Relaxed surfaces of SbVO16Sn3Mo3 (P21/m)

Miller indices refer to the conventional cell with roughly a = 11.8 Å, b = 5.9 Å, c = 12.0 Å, beta = 97.1°. A slab's termination, or an adsorbate's site, needn't be the most stable one. Unless it was free, the lattice is the bulk crystal's, which may come from another functional.

A (110) slab (18 Mo, 96 O, 6 Sb, 18 Sn and 6 V atoms), relaxed in r2SCAN with the first 82 atoms held:
144
Lattice="11.9516 0 0 1.4644 13.1431 0 0 0 32.4881" pbc="T T F"
O 1.818 8.441 12.016
O 7.637 11.758 12.003
O 7.146 1.8 12.067
Mo 9.34 11.408 12.178
O 2.033 11.244 12.26
Mo 10.815 4.381 12.407
O 6.132 4.494 12.35
O 0.582 4.1 12.547
O 11.598 0.75 12.576
O 6.27 7.404 12.551
Mo 6.277 2.937 13.129
O 9.926 3.02 13.088
Sb 3.012 9.617 13.075
Sn 2.337 2.766 13.215
O 10.349 5.855 13.293
O 5.114 12.412 13.327
O 4.688 2.263 13.467
O 8.728 8.247 13.761
O 3.067 4.655 13.934
O 9.766 11.241 13.901
Sn 11.079 7.744 14.013
O 3.49 7.49 14.139
Mo 7.139 7.573 14.098
Sb 10.404 0.893 14.152
O 7.146 3.106 14.677
O 0.882 6.41 14.68
O 1.818 9.76 14.651
Mo 2.601 6.129 14.821
O 7.284 6.016 14.877
Mo 5.541 12.245 15.049
O 12.847 12.409 14.967
O 11.598 2.069 15.212
O 6.27 8.71 15.161
O 7.244 11.895 15.224
Sn 8.576 4.295 15.739
O 4.552 10.946 15.699
V 12.96 10.892 15.726
Sn 9.104 10.656 15.844
O 3.65 0.58 15.948
O 10.349 7.188 15.956
O 11.464 10.268 16.038
O 1.952 2.875 16.45
O 3.067 5.956 16.532
O 9.766 12.563 16.54
Sn 4.312 2.487 16.644
Sn 4.84 8.848 16.749
O 8.864 2.197 16.789
V 0.456 2.251 16.762
O 6.172 1.248 17.264
O 7.146 4.433 17.327
O 1.818 11.074 17.277
Mo 7.875 0.898 17.439
O 0.569 0.734 17.521
O 6.132 7.127 17.611
Mo 10.815 7.014 17.667
O 11.598 3.383 17.837
O 12.534 6.733 17.808
O 6.27 10.037 17.811
O 9.926 5.653 18.349
Sb 3.012 12.25 18.336
Mo 6.277 5.57 18.39
Sn 2.337 5.399 18.475
O 3.65 1.902 18.587
O 10.349 8.488 18.554
O 4.688 4.896 18.727
O 8.728 10.88 19.021
O 8.302 0.732 19.161
O 3.067 7.288 19.195
Sn 11.079 10.377 19.273
Sb 10.404 3.526 19.413
O 3.49 10.124 19.4
Mo 7.139 10.206 19.359
O 7.146 5.739 19.937
O 12.834 9.043 19.941
O 1.818 12.393 19.912
O 7.284 8.649 20.138
Mo 2.601 8.763 20.081
O 11.383 1.899 20.228
Mo 4.076 1.735 20.31
O 6.27 11.344 20.422
O 5.779 1.385 20.485
O 11.598 4.702 20.472
O 6.539 4.783 7.464
O 4.951 9.774 8.129
O 3.065 2.133 8.6
Sn 11.609 5.531 8.926
Mo 6.311 4.482 9.101
O 1.281 4.243 9.191
O 4.231 4.73 9.237
O 5.926 2.697 9.384
Mo 2.889 3.528 9.531
Sb 11.51 11.642 9.497
O 0.907 7.086 9.636
O 7.976 4.181 9.781
Mo 5.345 9.55 9.757
O 7.05 8.956 9.907
Sn 7.82 2.04 10.046
O 13.104 12.646 9.978
O 6.184 6.188 10.053
O 12.193 9.928 10.07
O 4.281 8.316 10.495
O 10.606 4.667 10.652
O 5.103 11.081 10.659
Sn 7.887 7.264 10.767
V 12.522 8.316 10.775
O 10.555 12.383 11.125
O 2.004 0.255 11.294
O 3.023 3.115 11.256
Sn 5.698 12.986 11.339
Sn 4.519 6.352 11.409
O 11.185 7.794 11.52
O 9.481 9.873 11.473
V 1.967 12.78 11.543
V 11.449 0.363 20.945
O 3.935 3.27 21.015
O 2.231 5.349 20.969
Sn 7.718 0.157 21.149
Sn 8.897 6.791 21.079
O 10.393 10.028 21.232
O 11.412 12.889 21.194
O 2.861 0.76 21.363
V 0.894 4.827 21.713
Sn 5.529 5.879 21.721
O 8.313 2.062 21.829
O 2.81 8.476 21.836
O 9.135 4.827 21.993
O 1.223 3.215 22.418
O 7.232 6.955 22.435
Sn 5.596 11.103 22.442
O 0.312 0.497 22.51
O 6.366 4.187 22.581
Mo 8.071 3.593 22.731
O 5.44 8.962 22.707
O 12.509 6.057 22.852
Sb 1.906 1.501 22.991
Mo 10.527 9.615 22.957
O 7.491 10.447 23.104
O 9.185 8.413 23.251
O 12.135 8.9 23.297
Mo 7.105 8.661 23.387
Sn 1.807 7.612 23.562
O 10.351 11.01 23.888
O 8.465 3.369 24.359
O 6.877 8.36 25.024

A (110) slab (24 Mo, 128 O, 8 Sb, 24 Sn and 8 V atoms), relaxed in r2SCAN with the first 82 atoms held:
192
Lattice="11.9516 0 0 1.4644 13.1431 0 0 0 37.7487" pbc="T T F"
O 7.146 3.106 14.677
O 0.882 6.41 14.68
O 1.818 9.76 14.651
Mo 2.601 6.129 14.821
O 7.284 6.016 14.877
Mo 5.541 12.245 15.049
O 12.847 12.409 14.967
O 11.598 2.069 15.212
O 6.27 8.71 15.161
O 7.244 11.895 15.224
Sn 8.576 4.295 15.739
O 4.552 10.946 15.699
V 12.96 10.892 15.726
Sn 9.104 10.656 15.844
O 3.65 0.58 15.948
O 10.349 7.188 15.956
O 11.464 10.268 16.038
O 1.952 2.875 16.45
O 3.067 5.956 16.532
O 9.766 12.563 16.54
Sn 4.312 2.487 16.644
Sn 4.84 8.848 16.749
O 8.864 2.197 16.789
V 0.456 2.251 16.762
O 6.172 1.248 17.264
O 7.146 4.433 17.327
O 1.818 11.074 17.277
Mo 7.875 0.898 17.439
O 0.569 0.734 17.521
O 6.132 7.127 17.611
Mo 10.815 7.014 17.667
O 11.598 3.383 17.837
O 12.534 6.733 17.808
O 6.27 10.037 17.811
O 9.926 5.653 18.349
Sb 3.012 12.25 18.336
Mo 6.277 5.57 18.39
Sn 2.337 5.399 18.475
O 3.65 1.902 18.587
O 10.349 8.488 18.554
O 4.688 4.896 18.727
O 8.728 10.88 19.021
O 8.302 0.732 19.161
O 3.067 7.288 19.195
Sn 11.079 10.377 19.273
Sb 10.404 3.526 19.413
O 3.49 10.124 19.4
Mo 7.139 10.206 19.359
O 7.146 5.739 19.937
O 12.834 9.043 19.941
O 1.818 12.393 19.912
O 7.284 8.649 20.138
Mo 2.601 8.763 20.081
O 11.383 1.899 20.228
Mo 4.076 1.735 20.31
O 6.27 11.344 20.422
O 5.779 1.385 20.485
O 11.598 4.702 20.472
O 3.088 0.436 20.96
V 11.496 0.383 20.987
Sn 8.576 6.929 20.999
Sn 7.64 0.146 21.105
O 3.65 3.214 21.208
O 10.349 9.821 21.217
O 11.464 12.901 21.299
O 1.952 5.508 21.71
O 8.302 2.053 21.801
O 3.067 8.589 21.793
Sn 4.312 5.121 21.904
O 8.864 4.83 22.05
V 12.407 4.884 22.023
Sn 4.84 11.481 22.01
O 0.353 0.565 22.537
O 6.172 3.881 22.525
O 7.146 7.066 22.588
Mo 7.875 3.531 22.7
O 0.569 3.368 22.782
Mo 10.815 9.647 22.928
O 6.132 9.76 22.871
O 11.598 6.016 23.098
O 12.534 9.366 23.069
O 6.27 12.67 23.072
O 6.44 4.904 7.401
O 4.481 9.995 8.226
O 3.134 2.052 8.75
Sn 11.557 5.366 8.919
Mo 6.346 4.545 9.041
O 1.33 4.197 9.124
O 6.026 2.739 9.295
O 4.251 4.668 9.342
Sb 11.596 11.397 9.285
O 6.834 8.883 9.426
Mo 2.899 3.484 9.613
O 8.065 4.27 9.598
Mo 5.21 9.617 9.704
O 12.578 9.78 9.718
Sn 7.939 2.14 9.914
O 12.559 6.896 9.932
O 6.191 6.189 10.041
O 12.901 12.635 10.02
Sn 7.892 7.511 10.612
O 4.225 8.416 10.602
O 10.797 4.478 10.695
O 5.334 11.093 10.725
V 12.421 8.365 10.783
O 10.469 11.464 10.914
O 1.896 0.131 11.259
Sn 5.6 13.099 11.301
O 2.904 3.104 11.354
Sn 4.612 6.368 11.443
O 10.946 8.412 11.46
V 1.836 12.733 11.55
O 8.241 9.66 11.683
O 7.31 2.107 11.913
O 7.926 12.384 11.955
O 1.611 8.402 12.133
Mo 9.082 11.114 12.092
O 1.879 11.198 12.247
O 5.986 4.569 12.429
O 6.469 7.461 12.412
Mo 10.936 4.369 12.472
O 11.545 0.743 12.613
O 0.656 4.05 12.851
Sb 2.93 9.55 13.035
Mo 6.303 3 13.101
O 9.956 3.051 13.108
O 10.422 5.901 13.217
O 5.155 12.424 13.32
O 4.781 2.171 13.377
Sn 2.367 2.7 13.363
O 9.669 11.082 13.778
O 8.771 8.192 13.95
O 3.102 4.645 13.972
Sn 11.118 7.811 14.021
O 3.49 7.497 14.122
Mo 7.162 7.579 14.114
Sb 10.375 0.913 14.194
Sb 1.577 1.721 23.555
Mo 6.254 8.198 23.635
O 9.926 8.279 23.627
Sn 2.298 7.966 23.728
O 4.645 7.584 23.799
O 10.314 11.131 23.777
O 3.747 4.694 23.971
O 7.171 0.462 24.371
O 8.261 3.352 24.429
Sn 11.049 13.077 24.386
O 2.994 9.875 24.532
O 3.461 12.725 24.641
Mo 7.113 12.776 24.647
Sb 10.486 6.226 24.714
O 12.76 11.727 24.898
O 0.407 1.891 25.136
O 6.947 8.315 25.337
O 7.43 11.208 25.32
Mo 2.48 11.407 25.277
O 11.537 4.579 25.502
O 11.805 7.374 25.616
Mo 4.334 4.662 25.656
O 4.642 0.526 25.836
O 5.49 3.392 25.793
O 5.175 6.116 26.065
V 11.58 3.044 26.199
O 2.47 7.364 26.289
Sn 8.804 9.408 26.306
Sn 7.816 2.677 26.447
O 10.512 12.672 26.395
O 10.055 2.502 26.489
O 2.947 4.312 26.835
O 8.082 4.684 27.024
V 0.995 7.412 26.966
O 9.191 7.36 27.147
Sn 5.524 8.265 27.137
O 2.619 11.298 27.053
O 0.515 3.142 27.729
O 7.225 9.587 27.707
Sn 4.012 0.493 27.835
O 12.808 8.88 27.816
O 0.838 5.997 28.031
Mo 8.206 6.159 28.044
Mo 10.517 12.292 28.136
O 5.351 11.506 28.151
O 6.583 6.894 28.323
O 9.165 11.108 28.406
Sb 1.82 4.379 28.463
O 7.391 13.037 28.454
O 12.086 11.579 28.625
Mo 7.07 11.231 28.708
Sn 1.859 10.41 28.83
O 8.818 0.581 28.999
O 8.935 5.781 29.523
O 6.976 10.872 30.347
